Tetragonal Cs2HgSiSe4 from first principles

This crystal was derived from K2HgSiSe4 (I-42m; itself a constructed crystal) by replacing K by Cs.

How was it computed?
Structure relaxed by HSE06 in our DFT code. Relaxed separately: r2SCAN (our DFT code), r2SCAN+SOC (our DFT code) and the machine-learned potential PET-OMat-S.

Computing times, on virtual CPUs of a shared AMD EPYC server
Method | k-points | One run
HSE06 (our DFT code) | 5×5×5 | 91 s on 4 CPUs
r2SCAN (our DFT code) | 5×5×5 | 96 s on 1 CPU
r2SCAN+SOC (our DFT code) | 5×5×5 | 1.8 min on 2 CPUs
TASK (VASP) | 5×5×5 | not given
HISS (our DFT code) | 3×3×3 | 1.8 min on 1 CPU
PET-OMat-S | n/a | under 1 s on 1 CPU
One run is the wall time to compute the 8-atom cell from scratch, at fixed geometry with those k-points, plus any analysis of its bands, orbitals and charges, which differs between methods. Semilocal runs correct the energies, forces and stresses of HISS (our DFT code) for a coarse k-mesh, and a single run's time leaves them out.

Where are the atoms?
The crystal is tetragonal (I-42m). Its primitive cell in POSCAR format:
Cs2HgSiSe4
1.0
3.5238 0 6.1408
3.5238 0 -6.1408
-3.5238 6.1408 0
Si Cs Se Hg
1 2 4 1
Direct
0.5 0.5 0
0 0.5 0.5
0.5 0 0.5
0.4385 0.148 0
0.852 0.852 0.2906
0.148 0.4385 0
0.5615 0.5615 0.7094
0 0 0

Si has 4 Se at 2.30 Å; Hg has 4 Se at 2.73 Å.

What does the calculation predict?
Band gap (eV): HSE06 gives 2.77, r2SCAN gives 2.21, r2SCAN+SOC gives 2.14
Formation energy (eV/atom): HSE06 gives −0.866, r2SCAN gives −0.911, r2SCAN+SOC gives −0.916, PET-OMat-S gives −0.760
Volume per atom (Å³): HSE06 gives 33.22, r2SCAN gives 32.78, r2SCAN+SOC gives 32.70, PET-OMat-S gives 34.23
Bulk modulus (GPa): PET-OMat-S gives 17
Harmonic-mean hole mass (m_e): r2SCAN+SOC gives 0.79
Shear modulus (GPa): PET-OMat-S gives 4
Debye temperature from elasticity (K): PET-OMat-S gives 96

In HSE06 the gap is direct. The hybrid HISS in our DFT code disagrees on the Debye temperature from elasticity, giving 136 K. PBEsol in our DFT code disagrees on the Debye temperature from elasticity, giving 133 K.

What is known of its stability?
At 0 K, HSE06 finds no imaginary vibration at the zone centre.